Relaxed structures: Fd-3m LuRh2(100) on Fm-3m YP(100)

5 cells of LuRh2(100) on 8 of YP(100), with [031] along [001]; the film is strained by −2.9% and −2.9% in the plane and +3.5% along its normal. The learned potential PET-MAD placed the film on the substrate, for up to three pairs of terminations. DFT then relaxed up to 6 Å on each side of the interface, with the rest of the substrate held and the rest of the film rigid, and the same atoms of each slab alone.

The interface (35 Lu, 40 P, 70 Rh and 40 Y atoms), relaxed in r2SCAN+rVV10:
185
Lattice="8.018 8.018 0 -8.018 8.018 0 0 0 40.32" pbc="T T F"
P -2.004 2.008 7.356
P 2.005 2.008 7.356
P -6.013 6.017 7.356
P -2.004 6.017 7.356
P 2.005 6.017 7.356
P 6.014 6.017 7.356
P -2.004 10.026 7.356
P 2.005 10.026 7.356
Y -0.001 0.004 7.474
Y -4.01 4.013 7.474
Y 0 4.013 7.474
Y 4.008 4.013 7.474
Y -4.01 8.022 7.474
Y -0.001 8.022 7.474
Y 4.008 8.022 7.474
Y -0.001 12.031 7.474
Y -2.005 2.006 10.202
Y 2.004 2.006 10.202
P -0.003 4.011 10.228
P 4.006 4.011 10.228
Y -6.014 6.015 10.202
Y -2.005 6.015 10.202
Y 2.004 6.015 10.202
Y 6.013 6.015 10.202
P -4.012 8.02 10.228
P -0.003 8.02 10.228
P 4.006 8.02 10.228
P 8.015 8.02 10.228
Y -2.005 10.024 10.202
Y 2.004 10.024 10.202
P -0.003 12.029 10.228
P 4.006 12.029 10.228
Y 0 0 13.047
P -2.005 2.004 13.047
P 2.005 2.004 13.047
Y -4.009 4.009 13.047
Y 0 4.009 13.047
Y 4.009 4.009 13.047
P -6.013 6.013 13.047
P -2.005 6.014 13.047
P 2.005 6.014 13.047
P 6.014 6.013 13.047
Y -4.009 8.018 13.047
Y 0 8.018 13.047
Y 4.009 8.018 13.047
P -2.005 10.023 13.047
P 2.005 10.023 13.047
Y 0 12.027 13.047
Y -5.997 6.046 15.843
P 7.998 8.009 15.819
P 0.017 12.037 15.822
Y -2.025 13.999 15.844
Y -2.018 2.021 15.866
Y 1.955 2.012 15.862
P -4.027 4.028 15.871
P -0.018 4.015 15.927
Y -2.008 6.031 15.907
Y 2.004 5.995 15.908
P 0.014 8.012 15.924
P 4.023 7.999 15.872
P -4.016 8.054 15.85
Y -1.959 10.016 15.863
Y 2.013 10.006 15.866
P -4.007 11.992 15.854
Y 0.085 12.161 18.517
Y -0.088 15.906 18.51
Y 4.082 8.012 18.61
Y -4.002 8.205 18.567
Y -4.024 11.842 18.574
Y 3.928 12.034 18.611
P -1.982 2.04 18.754
Y -0.054 4.108 18.769
P 2.161 5.97 18.778
P -2.169 6.057 18.777
Y 0.043 7.915 18.764
P 1.974 9.985 18.751
P 1.861 1.956 18.942
P -1.872 10.072 18.933
P -6.019 6.108 19.061
P -2.005 13.943 19.063
Rh -0.194 1.728 20.444
Rh 0.171 10.279 20.427
Rh 3.942 5.627 20.501
Rh -3.951 6.409 20.496
Rh -6.1 8.049 20.73
Rh -1.918 12.009 20.732
Rh 1.289 5.72 20.918
Rh -1.302 6.324 20.92
Rh 5.218 9.772 20.871
Rh 2.778 10.296 20.869
Lu -0.018 14.052 21.438
Lu 1.923 2.959 21.548
Lu -1.953 9.081 21.542
Lu -3.119 4.302 21.841
Lu 3.102 7.746 21.838
Rh -0.282 4.776 22.738
Rh 5.343 5.606 22.714
Rh -5.362 6.434 22.702
Rh 0.27 7.265 22.743
Rh 5.999 8.057 22.652
Rh -4.455 8.794 22.686
Rh -3.587 11.267 22.671
Rh 2.017 12 22.672
Rh -1.179 2.396 22.795
Rh 1.152 9.65 22.783
Lu -7.234 8.485 23.443
Lu -0.8 11.578 23.435
Lu 2.468 5.247 23.633
Lu -2.481 6.8 23.636
Lu 4 10.034 23.779
Rh -2.803 9.631 24.541
Rh -5.228 10.446 24.543
Rh 0.428 3.211 24.607
Rh -2.002 4.024 24.609
Rh -4.427 4.819 24.56
Rh 4.413 7.239 24.552
Rh 1.987 8.032 24.608
Rh -0.444 8.84 24.605
Rh 1.155 13.618 24.566
Rh -1.169 14.474 24.567
Lu -0.005 6.026 25.497
Lu -4.867 7.649 25.49
Lu 6.468 9.203 25.522
Lu 1.534 10.869 25.521
Lu -3.162 12.424 25.488
Rh 1.197 1.618 26.49
Rh 1.998 4.023 26.49
Rh -2.812 5.627 26.49
Rh 2.8 6.428 26.49
Rh -2.011 8.032 26.49
Rh 3.602 8.834 26.49
Rh -1.209 10.438 26.49
Rh 4.404 11.239 26.49
Rh -0.407 12.843 26.49
Rh 0.395 15.248 26.49
Lu -0.808 3.622 27.446
Lu 5.607 6.829 27.446
Lu 0.796 8.433 27.446
Lu -4.015 10.037 27.446
Lu 2.399 13.244 27.446
Rh -0.411 0.815 28.411
Rh 3.607 4.826 28.412
Rh 1.193 5.626 28.411
Rh -1.204 6.43 28.412
Rh -3.618 7.23 28.411
Rh -6.014 8.034 28.412
Rh 5.211 9.637 28.412
Rh 2.797 10.437 28.411
Rh 0.4 11.241 28.412
Rh -2.014 12.04 28.411
Lu 1.598 2.82 29.318
Lu -3.212 4.423 29.318
Lu 3.202 7.631 29.318
Lu -1.609 9.234 29.318
Lu -0.005 14.045 29.318
Rh -1.201 2.425 30.35
Rh -0.415 4.816 30.344
Rh 5.213 5.633 30.35
Rh -5.226 6.419 30.344
Rh 0.402 7.236 30.35
Rh 5.999 8.023 30.344
Rh -4.409 8.84 30.35
Rh 1.188 9.626 30.344
Rh -3.623 11.23 30.344
Rh 2.006 12.047 30.35
Lu 2.397 5.224 31.104
Lu -2.414 6.828 31.104
Lu -7.224 8.431 31.104
Lu 4.001 10.035 31.104
Lu -0.81 11.638 31.104
Rh 0.452 3.212 32.207
Rh -2.067 4.035 32.211
Rh -4.359 4.816 32.207
Rh 4.347 7.242 32.211
Rh 2.055 8.023 32.207
Rh -0.464 8.846 32.211
Rh -2.755 9.626 32.207
Rh -5.274 10.449 32.211
Rh 1.14 13.657 32.211
Rh -1.152 14.437 32.207
Lu -0.01 6.022 32.983
Lu -4.821 7.626 32.983
Lu 6.404 9.23 32.983
Lu 1.593 10.833 32.983
Lu -3.217 12.437 32.983

The strained slab of Fd-3m LuRh2(100) alone (35 Lu and 70 Rh atoms), relaxed in r2SCAN+rVV10:
105
Lattice="8.018 8.018 0 -8.018 8.018 0 0 0 25.6" pbc="T T F"
Rh -0.4 0.806 6.767
Rh 3.59 4.847 6.766
Rh 1.205 5.617 6.767
Rh -1.221 6.45 6.766
Rh -3.606 7.22 6.768
Rh -6.032 8.054 6.766
Rh 5.193 9.657 6.766
Rh 2.808 10.428 6.767
Rh 0.383 11.261 6.766
Rh -2.003 12.031 6.768
Lu 1.595 2.826 7.449
Lu -3.215 4.429 7.449
Lu 3.196 7.637 7.449
Lu -1.614 9.241 7.449
Lu -0.009 14.051 7.449
Rh -1.202 2.427 8.6
Rh -0.422 4.827 8.597
Rh 5.212 5.635 8.6
Rh -5.233 6.43 8.597
Rh 0.402 7.238 8.6
Rh 5.992 8.034 8.598
Rh -4.409 8.841 8.6
Rh 1.181 9.637 8.596
Rh -3.63 11.241 8.597
Rh 2.005 12.049 8.601
Lu 2.395 5.231 9.405
Lu -2.416 6.835 9.405
Lu -7.227 8.438 9.405
Lu 3.998 10.042 9.405
Lu -0.813 11.646 9.405
Rh 0.419 3.228 10.435
Rh -2.046 4.031 10.432
Rh -4.392 4.831 10.435
Rh 4.367 7.238 10.431
Rh 2.022 8.039 10.436
Rh -0.444 8.842 10.431
Rh -2.788 9.643 10.435
Rh -5.254 10.445 10.431
Rh 1.16 13.653 10.432
Rh -1.185 14.453 10.436
Lu -0.01 6.034 11.352
Lu -4.821 7.638 11.352
Lu 6.404 9.242 11.352
Lu 1.593 10.845 11.352
Lu -3.218 12.448 11.352
Rh 1.194 1.624 12.361
Rh 1.996 4.029 12.361
Rh -2.815 5.633 12.361
Rh 2.797 6.435 12.361
Rh -2.014 8.038 12.361
Rh 3.599 8.84 12.361
Rh -1.212 10.444 12.361
Rh 4.401 11.246 12.361
Rh -0.41 12.849 12.361
Rh 0.392 15.255 12.361
Lu -0.811 3.628 13.318
Lu 5.604 6.836 13.318
Lu 0.793 8.439 13.318
Lu -4.018 10.043 13.318
Lu 2.396 13.25 13.318
Rh -0.414 0.822 14.283
Rh 3.604 4.833 14.284
Rh 1.19 5.632 14.283
Rh -1.207 6.436 14.284
Rh -3.621 7.236 14.283
Rh -6.017 8.04 14.284
Rh 5.208 9.643 14.284
Rh 2.794 10.443 14.283
Rh 0.397 11.247 14.284
Rh -2.017 12.047 14.283
Lu 1.595 2.826 15.19
Lu -3.215 4.43 15.19
Lu 3.199 7.637 15.19
Lu -1.612 9.241 15.19
Lu -0.008 14.051 15.19
Rh -1.204 2.432 16.221
Rh -0.418 4.822 16.215
Rh 5.21 5.639 16.221
Rh -5.229 6.426 16.215
Rh 0.399 7.243 16.221
Rh 5.996 8.029 16.215
Rh -4.412 8.846 16.221
Rh 1.185 9.633 16.215
Rh -3.626 11.236 16.215
Rh 2.003 12.053 16.221
Lu 2.394 5.23 16.976
Lu -2.416 6.834 16.976
Lu -7.227 8.438 16.976
Lu 3.998 10.041 16.976
Lu -0.813 11.645 16.976
Rh 0.449 3.218 18.079
Rh -2.07 4.041 18.083
Rh -4.362 4.822 18.079
Rh 4.344 7.248 18.083
Rh 2.053 8.029 18.079
Rh -0.467 8.852 18.083
Rh -2.758 9.633 18.079
Rh -5.277 10.456 18.083
Rh 1.137 13.663 18.083
Rh -1.155 14.444 18.079
Lu -0.013 6.029 18.855
Lu -4.824 7.632 18.855
Lu 6.401 9.236 18.855
Lu 1.591 10.839 18.855
Lu -3.22 12.443 18.855

The interface (35 Lu, 40 P, 70 Rh and 40 Y atoms), relaxed in r2SCAN+rVV10:
185
Lattice="8.018 8.018 0 -8.018 8.018 0 0 0 40.32" pbc="T T F"
P -2.004 2.008 7.208
P 2.005 2.008 7.208
P -6.013 6.017 7.208
P -2.004 6.017 7.208
P 2.005 6.017 7.208
P 6.014 6.017 7.208
P -2.004 10.026 7.208
P 2.005 10.026 7.208
Y -0.001 0.004 7.327
Y -4.01 4.013 7.327
Y 0 4.013 7.327
Y 4.008 4.013 7.327
Y -4.01 8.022 7.327
Y -0.001 8.022 7.327
Y 4.008 8.022 7.327
Y -0.001 12.031 7.327
Y -2.005 2.006 10.055
Y 2.004 2.006 10.055
P -0.003 4.011 10.081
P 4.006 4.011 10.081
Y -6.014 6.015 10.055
Y -2.005 6.015 10.055
Y 2.004 6.015 10.055
Y 6.013 6.015 10.055
P -4.012 8.02 10.081
P -0.003 8.02 10.081
P 4.006 8.02 10.081
P 8.015 8.02 10.081
Y -2.005 10.024 10.055
Y 2.004 10.024 10.055
P -0.003 12.029 10.081
P 4.006 12.029 10.081
Y 0 0 12.9
P -2.005 2.004 12.9
P 2.005 2.004 12.9
Y -4.009 4.009 12.9
Y 0 4.009 12.9
Y 4.009 4.009 12.9
P -6.013 6.013 12.9
P -2.005 6.014 12.9
P 2.005 6.014 12.9
P 6.014 6.013 12.9
Y -4.009 8.018 12.9
Y 0 8.018 12.9
Y 4.009 8.018 12.9
P -2.005 10.023 12.9
P 2.005 10.023 12.9
Y 0 12.027 12.9
P -3.969 8.031 15.623
Y 1.95 1.989 15.662
Y -5.992 6.044 15.691
Y -1.955 6.029 15.74
Y 1.994 6.004 15.714
Y 5.998 6.02 15.653
P 7.972 7.983 15.745
Y -1.958 10.035 15.72
P -3.99 12.013 15.714
P 0.009 12.057 15.693
P -0.035 3.988 15.754
P -3.987 4.051 15.772
P 4.013 7.983 15.823
P 0.037 8.057 15.765
Y 2.07 10.031 15.765
Y 5.976 10.011 15.755
Y -4.002 8.091 18.262
P 1.956 5.869 18.412
P -6.041 9.922 18.391
Y -4.099 11.892 18.396
Y 0.141 12.125 18.364
Y -0.015 3.875 18.59
Y -3.934 4.231 18.635
P -5.974 6.127 18.584
Y 7.938 7.948 18.572
Y 0.12 8.117 18.573
P 5.867 9.959 18.574
P -1.872 6.13 18.734
P 2.067 10.135 18.699
Y 3.938 7.881 18.769
P -1.987 10.002 18.783
P -2.01 13.822 19.302
Rh -1.559 11.624 20.442
Rh 1.183 1.666 20.514
Rh -2.429 7.847 20.455
Rh 2.138 6.205 20.619
Rh 3.754 10.365 20.555
Lu -5.445 7.359 21.082
Lu 6.235 9.523 21.201
Lu -0.55 6.082 21.262
Lu 1.185 10.896 21.275
Lu 4.318 4.813 21.48
Rh 6.389 6.627 21.463
Rh -3.3 9.797 22.027
Rh 0.023 3.456 22.099
Rh 3.977 7.57 22.115
Rh -0.85 9.226 22.134
Rh 3.091 12.842 22.084
Rh -2.546 4.088 22.183
Rh 1.549 8.187 22.158
Rh 0.554 13.748 22.258
Rh 2.384 2.776 22.407
Lu -2.923 6.998 23.075
Lu 0.482 0.566 23.156
Lu 3.658 10.135 23.183
Lu -1.212 11.802 23.22
Lu 1.885 5.432 23.267
Rh 5.792 8.188 23.906
Rh -0.885 5.05 24.007
Rh 4.864 5.858 23.985
Rh -5.601 6.589 23.964
Rh -0.085 7.449 23.989
Rh -4.76 9.011 24.021
Rh -1.499 2.599 24.05
Rh 0.822 9.804 24.088
Rh -3.897 11.409 24.129
Rh 1.621 12.201 24.098
Lu -3.595 4.579 24.969
Lu 2.858 7.804 25
Lu -1.989 9.373 24.999
Lu -0.354 14.233 25.012
Lu 1.23 2.988 25.051
Rh 3.262 5.063 25.923
Rh 0.816 5.812 25.937
Rh -3.979 7.364 25.921
Rh -6.371 8.201 25.936
Rh 4.851 9.754 25.896
Rh -0.748 0.987 25.958
Rh -1.579 6.62 25.959
Rh 2.461 10.607 25.959
Rh 0.037 11.406 25.986
Rh -2.337 12.282 25.975
Lu -1.152 3.794 26.904
Lu 5.262 7.002 26.904
Lu 0.451 8.605 26.904
Lu -4.359 10.209 26.904
Lu 2.055 13.416 26.904
Rh 0.852 1.79 27.86
Rh 1.654 4.195 27.86
Rh -3.157 5.799 27.86
Rh 2.456 6.601 27.86
Rh -2.355 8.204 27.86
Rh 3.258 9.006 27.86
Rh -1.553 10.61 27.86
Rh 4.059 11.411 27.86
Rh -0.751 13.015 27.86
Rh 0.05 15.42 27.86
Lu 4.429 4.605 28.823
Lu -0.382 6.208 28.823
Lu -5.193 7.812 28.823
Lu 6.032 9.416 28.823
Lu 1.222 11.019 28.823
Rh 2.451 2.59 29.796
Rh 0.043 3.394 29.785
Rh -2.359 4.193 29.796
Rh -4.768 4.998 29.785
Rh 6.457 6.601 29.785
Rh 4.055 7.401 29.796
Rh 1.646 8.205 29.785
Rh -0.756 9.004 29.796
Rh -3.165 9.809 29.785
Rh 0.848 13.815 29.796
Lu 0.389 0.605 30.643
Lu 1.993 5.416 30.643
Lu -2.818 7.019 30.643
Lu 3.597 10.226 30.643
Lu -1.214 11.83 30.643
Rh -1.592 2.568 31.664
Rh -0.769 5.029 31.669
Rh 4.822 5.775 31.664
Rh -5.58 6.633 31.669
Rh 0.011 7.379 31.664
Rh 5.646 8.236 31.669
Rh -4.8 8.982 31.664
Rh 0.835 9.84 31.669
Rh -3.976 11.444 31.669
Rh 1.615 12.19 31.664
Lu 1.175 3.012 32.583
Lu -3.636 4.616 32.583
Lu 2.778 7.823 32.583
Lu -2.033 9.427 32.583
Lu -0.429 14.238 32.583
Rh 2.628 5.202 33.156
Rh -2.182 6.805 33.156
Rh -6.993 8.409 33.156
Rh 4.232 10.012 33.156
Rh -0.579 11.616 33.156

The strained slab of Fd-3m LuRh2(100) alone (35 Lu and 70 Rh atoms), relaxed in r2SCAN+rVV10:
105
Lattice="8.018 8.018 0 -8.018 8.018 0 0 0 25.92" pbc="T T F"
Rh -2.437 7.969 6.682
Rh -1.478 10.867 6.71
Rh 0.662 1.216 6.816
Rh 2.26 6.062 6.795
Rh 3.86 10.856 6.807
Lu -0.388 6.19 7.331
Lu -5.145 7.788 7.333
Lu 4.424 4.525 7.352
Lu 6.026 9.341 7.357
Lu 1.217 10.947 7.356
Rh 2.397 2.614 8.315
Rh 0.05 3.407 8.252
Rh -2.403 4.229 8.278
Rh -4.75 5.012 8.253
Rh 6.502 6.56 8.262
Rh 4.044 7.409 8.261
Rh 1.698 8.212 8.3
Rh 0.8 13.829 8.256
Rh -0.766 8.994 8.382
Rh -3.171 9.797 8.375
Lu -2.778 6.98 9.212
Lu -1.158 11.83 9.225
Lu 0.431 0.553 9.28
Lu 2.016 5.346 9.255
Lu 3.633 10.153 9.272
Rh -1.565 2.604 10.128
Rh -0.758 5.02 10.137
Rh 4.856 5.794 10.119
Rh -5.59 6.618 10.128
Rh 5.686 8.197 10.134
Rh 1.646 12.22 10.118
Rh 0.088 7.383 10.167
Rh -4.812 9.014 10.172
Rh 0.87 9.821 10.182
Rh -3.985 11.435 10.182
Lu 1.232 2.986 11.118
Lu -3.567 4.599 11.089
Lu 2.855 7.782 11.111
Lu -1.962 9.409 11.095
Lu -0.362 14.208 11.123
Rh 4.839 9.805 12.045
Rh -0.751 1.02 12.075
Rh 3.251 5.035 12.077
Rh 0.831 5.786 12.103
Rh -1.563 6.622 12.059
Rh -3.962 7.408 12.053
Rh -6.38 8.186 12.097
Rh 2.456 10.657 12.088
Rh 0.034 11.436 12.055
Rh -2.362 12.237 12.078
Lu -1.152 3.805 13.024
Lu 5.263 7.012 13.024
Lu 0.452 8.616 13.024
Lu -4.359 10.219 13.024
Lu 2.055 13.427 13.024
Rh 0.853 1.8 13.98
Rh 1.654 4.206 13.98
Rh -3.156 5.809 13.98
Rh 2.456 6.611 13.98
Rh -2.355 8.215 13.98
Rh 3.258 9.017 13.98
Rh -1.553 10.62 13.98
Rh 4.06 11.422 13.98
Rh -0.751 13.026 13.98
Rh 0.051 15.431 13.98
Lu 4.429 4.615 14.944
Lu -0.382 6.219 14.944
Lu -5.192 7.823 14.944
Lu 6.033 9.426 14.944
Lu 1.222 11.03 14.944
Rh 2.452 2.6 15.917
Rh 0.043 3.405 15.906
Rh -2.359 4.204 15.917
Rh -4.768 5.008 15.906
Rh 6.457 6.612 15.906
Rh 4.055 7.411 15.917
Rh 1.647 8.216 15.906
Rh -0.756 9.015 15.917
Rh -3.164 9.819 15.906
Rh 0.848 13.825 15.917
Lu 0.39 0.615 16.764
Lu 1.993 5.426 16.764
Lu -2.818 7.03 16.764
Lu 3.597 10.237 16.764
Lu -1.214 11.841 16.764
Rh -1.592 2.579 17.785
Rh -0.768 5.04 17.79
Rh 4.822 5.786 17.785
Rh -5.579 6.643 17.79
Rh 0.012 7.389 17.785
Rh 5.646 8.247 17.79
Rh -4.799 8.993 17.785
Rh 0.835 9.851 17.79
Rh -3.976 11.454 17.79
Rh 1.615 12.2 17.785
Lu 1.175 3.023 18.703
Lu -3.636 4.627 18.703
Lu 2.779 7.834 18.703
Lu -2.032 9.437 18.703
Lu -0.429 14.248 18.703
Rh 2.629 5.212 19.277
Rh -2.182 6.816 19.277
Rh -6.993 8.419 19.277
Rh 4.232 10.023 19.277
Rh -0.578 11.627 19.277

The interface (35 Lu, 40 P, 70 Rh and 40 Y atoms), relaxed in r2SCAN+rVV10:
185
Lattice="8.018 8.018 0 -8.018 8.018 0 0 0 40.32" pbc="T T F"
P -2.004 2.008 7.328
P 2.005 2.008 7.328
P -6.013 6.017 7.328
P -2.004 6.017 7.328
P 2.005 6.017 7.328
P 6.014 6.017 7.328
P -2.004 10.026 7.328
P 2.005 10.026 7.328
Y -0.001 0.004 7.446
Y -4.01 4.013 7.446
Y 0 4.013 7.446
Y 4.008 4.013 7.446
Y -4.01 8.022 7.446
Y -0.001 8.022 7.446
Y 4.008 8.022 7.446
Y -0.001 12.031 7.446
Y -2.005 2.006 10.174
Y 2.004 2.006 10.174
P -0.003 4.011 10.2
P 4.006 4.011 10.2
Y -6.014 6.015 10.174
Y -2.005 6.015 10.174
Y 2.004 6.015 10.174
Y 6.013 6.015 10.174
P -4.012 8.02 10.2
P -0.003 8.02 10.2
P 4.006 8.02 10.2
P 8.015 8.02 10.2
Y -2.005 10.024 10.174
Y 2.004 10.024 10.174
P -0.003 12.029 10.2
P 4.006 12.029 10.2
Y 0 0 13.019
P -2.005 2.004 13.019
P 2.005 2.004 13.019
Y -4.009 4.009 13.019
Y 0 4.009 13.019
Y 4.009 4.009 13.019
P -6.013 6.013 13.019
P -2.005 6.014 13.019
P 2.005 6.014 13.019
P 6.014 6.013 13.019
Y -4.009 8.018 13.019
Y 0 8.018 13.019
Y 4.009 8.018 13.019
P -2.005 10.023 13.019
P 2.005 10.023 13.019
Y 0 12.027 13.019
P 3.954 8.041 15.722
Y -2.025 2.043 15.769
Y -1.995 6.01 15.8
Y 1.969 5.993 15.833
Y 5.963 6.036 15.833
Y -6.012 10.021 15.84
Y -2.011 10.033 15.778
Y 1.952 10.075 15.81
P -0.003 0.017 15.864
P -4.038 4.047 15.873
P 0.014 3.987 15.893
Y -6.01 6.04 15.86
P -4.003 8.046 15.911
P -0.023 8.047 15.909
P -4.013 11.994 15.922
P -0.056 12.072 15.864
Y 3.898 8.078 18.344
P -1.938 5.987 18.549
P 5.933 10.063 18.498
Y 7.81 8.087 18.58
P 1.814 10.21 18.603
Y -0.106 12.296 18.572
Y 0.006 3.925 18.747
Y 3.972 4.013 18.716
P 2.01 5.949 18.677
P 5.851 6.125 18.7
Y -3.838 7.995 18.677
Y 3.953 12.062 18.726
Y 0.06 8.002 18.76
P -6.03 6.086 18.875
P -5.976 9.94 19.241
P -2.03 10.136 19.565
Rh 2.62 9.289 20.558
Rh 5.568 6.642 20.956
Lu -6.187 7.728 21.047
Lu 5.213 9.568 21.006
Rh -4.168 9.727 21.037
Lu -1.601 5.968 21.125
Lu 0.305 10.654 21.136
Rh 2.102 13.049 21.091
Lu 3.024 6.647 21.186
Rh 1.247 2.353 21.468
Rh -1.766 8.749 21.569
Rh -0.375 13.62 21.744
Rh -0.986 3.383 21.806
Rh -3.716 4.129 21.908
Rh 0.763 7.793 21.905
Lu -2.605 11.828 22.145
Lu 0.901 5.048 22.837
Lu 7.429 8.395 22.817
Lu -3.87 6.915 22.879
Lu 2.698 10.078 23.019
Rh 2.975 3.252 23.355
Rh 4.622 8.022 23.418
Rh 1.428 14.415 23.509
Rh 3.813 5.689 23.61
Rh -5.787 8.9 23.563
Rh -0.212 9.613 23.593
Rh 0.68 12.018 23.558
Rh -1.916 4.841 23.739
Rh -1.106 7.254 23.667
Rh 5.464 10.452 23.706
Lu -2.982 9.419 24.43
Lu -1.431 13.886 24.479
Lu 0.167 2.747 24.648
Lu 1.766 7.543 24.595
Lu 3.384 12.499 24.678
Rh -3.448 11.97 25.42
Rh 2.175 4.761 25.452
Rh -0.23 5.602 25.533
Rh -5.01 7.247 25.49
Rh -7.436 7.982 25.451
Rh 6.183 8.706 25.48
Rh 3.795 9.542 25.531
Rh 1.375 10.404 25.55
Rh -1.002 11.253 25.452
Rh -2.615 6.457 25.591
Lu -2.227 3.584 26.455
Lu 4.188 6.791 26.455
Lu -0.623 8.395 26.455
Lu -5.434 9.998 26.455
Lu 0.98 13.206 26.455
Rh -0.222 1.58 27.411
Rh 0.579 3.985 27.411
Rh -4.231 5.589 27.411
Rh 1.381 6.39 27.411
Rh 6.994 7.192 27.411
Rh -3.43 7.994 27.411
Rh 2.183 8.796 27.411
Rh -2.628 10.399 27.411
Rh 2.985 11.201 27.411
Rh -1.826 12.805 27.411
Lu 3.386 4.383 28.393
Lu -1.424 5.987 28.393
Lu -6.235 7.591 28.393
Lu 4.99 9.194 28.393
Lu 0.179 10.798 28.393
Rh 1.373 2.382 29.322
Rh -1.004 3.176 29.329
Rh -3.438 3.985 29.322
Rh 5.411 6.384 29.329
Rh 2.977 7.192 29.322
Rh 0.6 7.987 29.329
Rh -1.834 8.796 29.322
Rh -4.211 9.591 29.329
Rh 2.203 12.798 29.329
Rh -0.231 13.607 29.322
Lu 0.982 5.184 30.342
Lu -3.829 6.788 30.342
Lu 7.396 8.391 30.342
Lu 2.586 9.995 30.342
Lu -2.225 11.599 30.342
Rh 2.979 3.171 31.199
Rh -1.832 4.775 31.199
Rh 3.789 5.587 31.186
Rh -1.022 7.191 31.186
Rh 4.583 7.982 31.199
Rh -5.833 8.795 31.186
Rh -0.228 9.586 31.199
Rh 5.392 10.398 31.186
Rh 0.581 12.002 31.186
Rh 1.376 14.397 31.199
Lu 0.182 2.776 32.328
Lu 1.785 7.587 32.328
Lu -3.025 9.19 32.328
Lu 3.389 12.398 32.328
Lu -1.422 14.001 32.328
Rh 2.176 4.79 33.027
Rh -0.201 5.58 33.018
Rh -2.635 6.393 33.027
Rh -5.012 7.184 33.018
Rh -7.446 7.997 33.027
Rh 6.213 8.788 33.018
Rh 3.78 9.601 33.027
Rh 1.403 10.391 33.018
Rh -1.031 11.204 33.027
Rh -3.408 11.995 33.018

The strained slab of Fd-3m LuRh2(100) alone (35 Lu and 70 Rh atoms), relaxed in r2SCAN+rVV10:
105
Lattice="8.018 8.018 0 -8.018 8.018 0 0 0 25.92" pbc="T T F"
Rh 2.747 10.088 6.62
Lu 5.286 9.754 7.075
Lu -1.416 6.084 7.225
Lu 3.023 7.322 7.22
Lu -6.391 7.423 7.183
Lu 0.182 10.758 7.203
Rh 5.42 6.772 7.876
Rh 1.216 2.064 7.985
Rh -0.847 3.438 8.043
Rh -3.482 4.192 7.988
Rh 0.732 7.959 8.042
Rh -1.858 8.872 7.995
Rh -4.294 9.352 8.038
Rh 2.112 12.784 7.987
Rh -0.424 13.623 8.048
Lu -2.622 11.76 8.668
Lu 1.085 5.124 8.973
Lu -3.903 6.823 9.089
Lu 7.346 8.421 9.13
Lu 2.623 10.089 9.145
Rh 3.712 5.709 9.718
Rh 2.91 3.173 9.788
Rh 5.405 10.48 9.847
Rh -1.025 7.229 9.863
Rh 4.478 8.066 9.899
Rh -0.282 9.654 9.872
Rh 0.514 12.036 9.902
Rh 1.315 14.427 9.884
Rh -1.897 4.867 9.952
Rh -5.891 8.819 10.012
Lu 1.731 7.622 10.845
Lu -3.061 9.312 10.787
Lu -1.502 13.955 10.812
Lu 0.128 2.834 10.878
Lu 3.34 12.482 10.899
Rh 2.139 4.846 11.741
Rh -3.472 12.08 11.681
Rh -0.266 5.638 11.8
Rh -2.656 6.514 11.801
Rh -5.084 7.203 11.813
Rh -7.513 7.999 11.821
Rh 6.137 8.829 11.77
Rh 3.757 9.697 11.815
Rh 1.323 10.444 11.817
Rh -1.086 11.229 11.78
Lu -2.283 3.639 12.743
Lu 4.132 6.846 12.743
Lu -0.679 8.45 12.743
Lu -5.49 10.053 12.743
Lu 0.925 13.26 12.743
Rh -0.278 1.634 13.699
Rh 0.524 4.04 13.699
Rh -4.287 5.643 13.699
Rh 1.326 6.445 13.699
Rh 6.938 7.247 13.699
Rh -3.485 8.049 13.699
Rh 2.127 8.851 13.699
Rh -2.683 10.454 13.699
Rh 2.929 11.256 13.699
Rh -1.882 12.86 13.699
Lu 3.331 4.438 14.681
Lu -1.48 6.042 14.681
Lu -6.291 7.645 14.681
Lu 4.934 9.249 14.681
Lu 0.123 10.852 14.681
Rh 1.317 2.436 15.61
Rh -1.059 3.231 15.617
Rh -3.494 4.04 15.61
Rh 5.355 6.438 15.617
Rh 2.921 7.247 15.61
Rh 0.544 8.042 15.617
Rh -1.89 8.851 15.61
Rh -4.267 9.646 15.617
Rh 2.148 12.853 15.617
Rh -0.286 13.662 15.61
Lu 0.926 5.239 16.63
Lu -3.884 6.843 16.63
Lu 7.341 8.446 16.63
Lu 2.53 10.05 16.63
Lu -2.281 11.653 16.63
Rh 2.924 3.226 17.487
Rh -1.887 4.83 17.487
Rh 3.733 5.642 17.474
Rh -1.078 7.246 17.474
Rh 4.527 8.037 17.487
Rh -5.889 8.849 17.474
Rh -0.284 9.64 17.487
Rh 5.337 10.453 17.474
Rh 0.526 12.056 17.474
Rh 1.32 14.451 17.487
Lu 0.126 2.831 18.616
Lu 1.73 7.641 18.616
Lu -3.081 9.245 18.616
Lu 3.333 12.452 18.616
Lu -1.478 14.056 18.616
Rh 2.12 4.845 19.315
Rh -0.257 5.635 19.306
Rh -2.691 6.448 19.315
Rh -5.067 7.239 19.306
Rh -7.501 8.052 19.315
Rh 6.158 8.842 19.306
Rh 3.724 9.655 19.315
Rh 1.347 10.446 19.306
Rh -1.087 11.259 19.315
Rh -3.464 12.05 19.306
